Relaxed structures: P63/mmc Ta2AlC(0001) on Fm-3m TiC(100)

8 cells of Ta2AlC(0001) on 7 of TiC(100), with [11-20] along [011]; the film is strained by +0.7% and −0.3% in the plane and +0.3% along its normal. The learned potential PET-MAD placed the film on the substrate, for up to three pairs of terminations. DFT then relaxed up to 6 Å on each side of the interface, with the rest of the substrate held and the rest of the film rigid, and the same atoms of each slab alone.

The interface (16 Al, 58 C, 32 Ta and 42 Ti atoms), relaxed in r2SCAN+rVV10:
148
Lattice="3.0589 0 0 0 21.4123 0 0 0 38.4" pbc="T T F"
C 3.058 0 6.82
C 3.058 3.059 6.82
C 3.058 6.118 6.82
C 3.058 9.177 6.82
C 3.058 12.236 6.82
C 3.058 15.294 6.82
C 3.058 18.353 6.82
Ti 1.528 1.53 6.921
Ti 1.528 4.589 6.921
Ti 1.528 7.648 6.921
Ti 1.528 10.707 6.921
Ti 1.528 13.766 6.921
Ti 1.528 16.825 6.921
Ti 1.528 19.884 6.921
Ti 3.058 0.002 9.01
C 1.528 1.529 8.993
Ti 3.058 3.061 9.01
C 1.528 4.588 8.993
Ti 3.058 6.12 9.01
C 1.528 7.647 8.993
Ti 3.058 9.178 9.01
C 1.528 10.706 8.993
Ti 3.058 12.237 9.01
C 1.528 13.764 8.993
Ti 3.058 15.296 9.01
C 1.528 16.823 8.993
Ti 3.058 18.355 9.01
C 1.528 19.882 8.993
C 3.059 -0.001 11.146
C 3.059 3.058 11.146
C 3.059 6.117 11.146
C 3.059 9.176 11.146
C 3.059 12.235 11.146
C 3.059 15.294 11.146
C 3.059 18.353 11.146
Ti 1.528 1.532 11.154
Ti 1.528 4.591 11.154
Ti 1.528 7.649 11.154
Ti 1.528 10.708 11.154
Ti 1.528 13.767 11.154
Ti 1.528 16.826 11.154
Ti 1.528 19.885 11.154
Ti 3.058 3.066 13.307
C 1.529 4.591 13.313
Ti 3.058 6.109 13.272
C 1.529 7.655 13.303
Ti 3.058 9.193 13.267
C 1.529 10.707 13.296
Ti 3.058 12.223 13.272
C 1.529 13.759 13.309
Ti 3.058 15.297 13.284
C 1.529 16.825 13.321
Ti 3.058 18.352 13.314
Ti 3.058 21.408 13.319
C 1.529 1.523 13.373
C 1.529 19.89 13.377
Ti 1.529 7.68 15.332
Ti 1.529 1.546 15.444
Ti 1.529 4.628 15.428
C 3.058 6.173 15.447
Ti 1.529 10.695 15.409
Ti 1.529 13.735 15.365
Ti 1.529 16.775 15.438
C 3.058 3.073 15.515
C 3.058 9.172 15.459
C 3.058 12.227 15.454
C 3.058 15.243 15.455
C 3.058 18.341 15.526
Ti 1.529 19.879 15.478
C 3.058 0.007 15.646
Ti 3.058 6.208 17.477
Ti 3.058 9.251 17.524
Ti 3.058 12.169 17.489
Ti 3.058 15.194 17.506
Ti 3.058 3.296 17.562
C 1.529 4.733 17.64
C 1.529 10.685 17.64
Ti 3.058 18.144 17.56
C 1.529 16.682 17.654
Ti 0 0.001 17.765
C 1.529 13.687 18.044
C 1.529 7.63 18.218
C 1.529 19.813 18.324
C 1.529 1.623 18.433
Ta 1.529 5.22 19.843
Ta 1.529 10.729 19.849
Ta 0 7.933 19.931
Ta 0 13.507 19.915
Ta 1.529 16.26 19.855
Ta 0 2.451 20.037
Ta 1.529 0.005 20.111
Ta 0 18.964 20.051
C 1.529 8.94 21.133
C 0 11.631 21.142
C 1.529 14.392 21.142
C 1.529 3.515 21.201
C 0 6.168 21.156
C 0 17.045 21.189
C 0 0.865 21.394
C 1.529 19.655 21.388
Ta 0 4.454 22.436
Ta 1.529 7.11 22.409
Ta 0 9.819 22.398
Ta 1.529 12.512 22.398
Ta 0 15.211 22.407
Ta 1.529 17.841 22.501
Ta 1.529 1.811 22.561
Ta 0 20.529 22.582
Al 1.529 0.026 24.696
Al 3.058 2.703 24.696
Al 1.529 5.379 24.696
Al 3.058 8.056 24.696
Al 1.529 10.732 24.696
Al 3.058 13.409 24.696
Al 1.529 16.085 24.696
Al 3.058 18.762 24.696
Ta 1.53 1.805 26.926
Ta 0.001 4.482 26.926
Ta 1.53 7.159 26.926
Ta 0.001 9.835 26.926
Ta 1.53 12.511 26.926
Ta 0.001 15.188 26.926
Ta 1.53 17.865 26.926
Ta 0.001 20.541 26.926
C 0.002 0.91 28.19
C 1.531 3.587 28.19
C 0.002 6.263 28.19
C 1.531 8.94 28.19
C 0.002 11.616 28.19
C 1.531 14.293 28.19
C 0.002 16.97 28.19
C 1.531 19.646 28.19
Ta 1.531 0.016 29.438
Ta 0.001 2.693 29.438
Ta 1.531 5.37 29.438
Ta 0.001 8.046 29.438
Ta 1.531 10.723 29.438
Ta 0.001 13.399 29.438
Ta 1.531 16.076 29.438
Ta 0.001 18.752 29.438
Al 1.531 1.801 31.66
Al 0.002 4.477 31.66
Al 1.531 7.154 31.66
Al 0.002 9.83 31.66
Al 1.531 12.507 31.66
Al 0.002 15.183 31.66
Al 1.531 17.86 31.66
Al 0.002 20.536 31.66

The strained slab of P63/mmc Ta2AlC(0001) alone (16 Al, 16 C and 32 Ta atoms), relaxed in r2SCAN+rVV10:
64
Lattice="3.0589 0 0 0 21.4123 0 0 0 25.6" pbc="T T F"
Ta 1.526 0 6.986
Ta 3.056 2.677 6.986
Ta 1.526 5.354 6.986
Ta 3.056 8.03 6.986
Ta 1.526 10.707 6.986
Ta 3.056 13.383 6.986
Ta 1.526 16.06 6.986
Ta 3.056 18.736 6.986
C 3.056 0.888 8.186
C 1.526 3.565 8.186
C 3.056 6.241 8.186
C 1.526 8.918 8.186
C 3.056 11.594 8.186
C 1.526 14.271 8.186
C 3.056 16.948 8.186
C 1.526 19.624 8.186
Ta 1.526 1.778 9.452
Ta 3.056 4.455 9.452
Ta 1.526 7.131 9.452
Ta 3.056 9.808 9.452
Ta 1.526 12.484 9.452
Ta 3.056 15.161 9.452
Ta 1.526 17.837 9.452
Ta 3.056 20.514 9.452
Al 1.525 0.009 11.688
Al 3.055 2.685 11.688
Al 1.525 5.362 11.688
Al 3.055 8.038 11.688
Al 1.525 10.715 11.688
Al 3.055 13.391 11.688
Al 1.525 16.068 11.688
Al 3.055 18.744 11.688
Ta 1.527 1.788 13.919
Ta 3.056 4.464 13.919
Ta 1.527 7.141 13.919
Ta 3.056 9.817 13.919
Ta 1.527 12.494 13.919
Ta 3.056 15.17 13.919
Ta 1.527 17.847 13.919
Ta 3.056 20.523 13.919
C 3.057 0.893 15.183
C 1.528 3.569 15.183
C 3.057 6.246 15.183
C 1.528 8.922 15.183
C 3.057 11.599 15.183
C 1.528 14.275 15.183
C 3.057 16.952 15.183
C 1.528 19.628 15.183
Ta 1.527 -0.001 16.431
Ta 3.056 2.675 16.431
Ta 1.527 5.352 16.431
Ta 3.056 8.028 16.431
Ta 1.527 10.705 16.431
Ta 3.056 13.381 16.431
Ta 1.527 16.058 16.431
Ta 3.056 18.735 16.431
Al 1.528 1.783 18.653
Al 3.057 4.46 18.653
Al 1.528 7.136 18.653
Al 3.057 9.812 18.653
Al 1.528 12.489 18.653
Al 3.057 15.166 18.653
Al 1.528 17.842 18.653
Al 3.057 20.519 18.653
